Relaxed surfaces of FeInCo2 (Fm-3m)

Miller indices refer to the conventional cell with roughly a = 5.9 Å. A slab's termination, or an adsorbate's site, needn't be the most stable one. Unless it was free, the lattice is the bulk crystal's, which may come from another functional.

A (100) slab (16 Co, 8 Fe and 8 In atoms, net moment 49.7 μB), relaxed in r2SCAN:
32
Lattice="4.201 0 0 0 8.402 0 0 0 26.2223" pbc="T T F"
In 2.101 8.023 6.855
Co 0 6.38 7.602
In 2.101 2.14 8.461
Fe 0 0 8.803
Fe 0 4.261 8.799
Co 2.101 6.209 8.762
Co 2.101 4.264 10.048
Co 0 2.112 10.081
Co 0 6.302 10.083
Co 2.101 8.317 10.063
In 0 0.017 11.629
Fe 2.101 2.093 11.62
In 0 4.197 11.632
Fe 2.101 6.298 11.644
Co 0 2.11 13.113
Co 2.101 4.192 13.11
Co 0 6.305 13.108
Co 2.101 8.398 13.114
Fe 0 0.003 14.578
In 2.101 2.104 14.59
Fe 0 4.209 14.603
In 2.101 6.285 14.593
Co 2.101 -0.001 16.14
Co 2.101 4.19 16.141
Co 0 2.037 16.174
Co 0 6.386 16.159
Fe 2.101 2.041 17.424
Fe 2.101 6.301 17.419
Co 0 0.092 17.46
In 0 4.162 17.761
Co 2.101 8.323 18.621
In 0 6.68 19.367

A (100) slab (16 Co, 8 Fe and 8 In atoms, net moment 48.8 μB), relaxed in r2SCAN with the first 16 atoms held:
32
Lattice="4.201 0 0 0 8.402 0 0 0 24.737" pbc="T T F"
In 0 0 10.141
Fe 2.101 2.101 10.141
In 0 4.201 10.141
Fe 2.101 6.302 10.141
Co 2.101 0 11.626
Co 0 2.101 11.626
Co 2.101 4.201 11.626
Co 0 6.302 11.626
Fe 0 0 13.111
In 2.101 2.101 13.111
Fe 0 4.201 13.111
In 2.101 6.302 13.111
Co 2.101 0 14.596
Co 0 2.101 14.596
Co 2.101 4.201 14.596
Co 0 6.302 14.596
In 2.101 2.102 6.959
In 2.101 6.302 6.962
Fe 0 0.001 7.354
Fe 0 4.201 7.354
Co 2.101 0.001 8.558
Co 0 2.101 8.56
Co 2.101 4.201 8.558
Co 0 6.301 8.56
Fe 2.101 2.097 15.841
Fe 2.101 6.34 15.793
In 0 0.235 16.402
In 0 3.894 16.48
Co 0 6.313 17.462
Co 2.101 5.028 17.754
Co 2.101 7.407 17.831
Co 2.101 2.747 18.063

A (110) slab (10 Co, 5 Fe and 5 In atoms, net moment 29.7 μB), relaxed in r2SCAN:
20
Lattice="4.201 0 0 0 5.9411 0 0 0 22.742" pbc="T T F"
In 0 2.971 6.876
Co 2.101 1.428 7.187
Co 2.101 4.514 7.187
Fe 0 0 7.372
Co 0 1.543 9.203
Fe 2.101 2.971 9.23
Co 0 4.398 9.203
In 2.101 0 9.329
Fe 0 0 11.371
Co 2.101 1.511 11.371
In 0 2.971 11.371
Co 2.101 4.431 11.371
In 2.101 0 13.413
Co 0 1.543 13.539
Fe 2.101 2.971 13.512
Co 0 4.398 13.539
Fe 0 0 15.37
Co 2.101 1.428 15.555
Co 2.101 4.514 15.555
In 0 2.971 15.866

A (311) slab (24 Co, 12 Fe and 12 In atoms, net moment 74.6 μB), relaxed in r2SCAN:
48
Lattice="7.2764 0 0 2.4255 8.0443 0 0 0 25.0879" pbc="T T F"
In 2.72 3.599 6.948
Co 3.3 7.824 7.729
Co 7.624 4.276 7.988
Fe 4.832 5.132 8.199
Fe 3.426 1.12 8.259
Co 1.266 2.019 8.479
In 5.989 2.323 8.534
Co 2.454 5.714 8.51
In 7.344 6.779 8.62
Co 4.832 7.29 9.315
Co 3.708 3.266 9.394
Fe 7.22 0.003 9.914
Fe 1.321 4.024 10.067
Co 6.166 4.71 10.128
Co 4.816 0.747 10.27
In 2.359 1.481 10.769
In 3.685 5.458 10.794
Co 7.185 2.207 11.092
Co 8.464 6.247 11.129
Fe 4.884 2.92 11.638
Fe 6.089 6.927 11.625
Co 3.617 7.669 12.058
Co 2.447 3.658 12.17
In 7.273 4.384 12.524
In 6.067 0.37 12.564
Co 3.616 1.096 12.918
Co 4.872 5.128 13.03
Fe 1.18 1.833 13.45
Fe 2.4 5.871 13.463
Co 6.155 2.546 13.996
Co 7.301 6.551 13.959
In 3.705 3.273 14.319
In 4.804 7.34 14.294
Co 1.248 4.006 14.817
Co 7.174 0.044 14.96
Fe 4.742 0.729 15.02
Fe 6.12 4.75 15.174
Co 2.355 1.488 15.693
Co 3.657 5.507 15.773
In 8.421 6.019 16.468
In 7.351 2.431 16.554
Co 4.797 2.734 16.609
Co 6.035 7.084 16.578
Fe 2.637 3.633 16.829
Fe 3.657 7.666 16.889
Co 5.716 0.477 17.1
Co 5.189 4.974 17.359
In 3.344 1.154 18.14

A (331) slab (32 Co, 16 Fe and 16 In atoms, net moment 97.8 μB), relaxed in r2SCAN:
64
Lattice="8.402 0 0 2.1005 9.1559 0 0 0 25.2439" pbc="T T F"
In 2.095 5.199 6.528
Fe 10.477 9.113 7.405
In 6.295 6.244 7.694
Co 3.489 7.118 7.776
Co 9.086 7.115 7.809
Co 4.126 4.819 8.221
Co 8.465 4.811 8.202
Fe 2.079 3.325 8.598
In 2.238 0.447 8.747
Fe 6.327 3.445 8.677
In 6.194 0.503 8.897
Co 8.414 1.926 8.91
Co 4.202 2.111 8.985
Co 2.087 5.705 9.363
Co 2.099 8.218 9.526
Co 6.311 8.142 9.56
Fe 4.308 6.774 10.023
Fe 8.308 6.788 10.05
Co 6.317 5.295 10.255
In 8.561 3.926 10.587
In 4.021 4.018 10.633
Co 2.128 2.231 10.798
Co 6.277 2.441 10.855
Fe 4.223 0.941 11.23
Fe 8.383 0.965 11.233
Co 4.158 8.688 11.424
Co 8.44 8.725 11.522
In 2.097 7.157 11.918
In 6.305 7.312 12.008
Co 8.362 5.784 12.341
Co 4.247 5.829 12.37
Fe 6.312 4.333 12.525
Fe 2.09 4.341 12.719
Co 4.155 2.845 12.874
Co 8.442 2.89 12.903
In 2.097 1.362 13.236
In 6.305 1.517 13.326
Co 10.465 9.105 13.722
Co 6.344 9.142 13.82
Fe 4.179 7.733 14.013
Fe 8.421 7.709 14.011
Co 2.125 6.233 14.389
Co 6.274 6.443 14.446
In 4.381 4.656 14.611
In 8.243 4.748 14.656
Co 2.085 3.379 14.989
Fe 4.094 1.9 15.221
Fe 8.496 1.886 15.194
Co 2.091 0.532 15.684
Co 6.303 0.456 15.718
Co 6.315 2.969 15.881
Co 4.2 6.563 16.259
Co 8.39 6.748 16.334
In 2.208 8.171 16.347
In 6.164 8.227 16.497
Fe 2.075 5.229 16.566
Fe 6.323 5.349 16.646
Co 4.276 3.855 17.023
Co 8.339 3.863 17.042
Co 7.718 1.559 17.435
Co 4.914 1.556 17.468
In 2.107 2.43 17.55
Fe 8.428 8.717 17.838
In 6.307 3.475 18.715
